Relaxed crystal structures

ZrFe5Si3 (P4/mmm), relaxed in r2SCAN:
{"group": "P4/mmm", "cell": {"a": 3.662, "c": 8.728}, "sites": [["Zr", "1a", 0, 0, 0], ["Fe", "1d", 0.5, 0.5, 0.5], ["Fe", "4i", 0, 0.5, 0.3021], ["Si", "1b", 0, 0, 0.5], ["Si", "2h", 0.5, 0.5, 0.1337]]}

ZrFe5Si3 (Pnma), relaxed in r2SCAN:
{"group": "Pnma", "cell": {"a": 18.547, "b": 3.797, "c": 6.594}, "sites": [["Zr", "4c", 0.1432, 0.25, 0.8753], ["Fe", "4c", 0.2917, 0.25, 0.6884], ["Fe", "4c", 0.4992, 0.25, 0.3696], ["Fe", "4c", 0.0101, 0.25, 0.6207], ["Fe", "4c", 0.1135, 0.25, 0.3684], ["Fe", "4c", 0.2894, 0.25, 0.0515], ["Si", "4c", 0.4103, 0.25, 0.0988], ["Si", "4c", 0.2421, 0.25, 0.3702], ["Si", "4c", 0.4154, 0.25, 0.6453]]}

Fe3Rh4Si (I4/mmm), relaxed in r2SCAN:
{"group": "I4/mmm", "cell": {"a": 4.077, "c": 12.659}, "sites": [["Fe", "2a", 0, 0, 0], ["Fe", "4e", 0, 0, 0.2504], ["Rh", "8g", 0, 0.5, 0.1173], ["Si", "2b", 0, 0, 0.5]]}
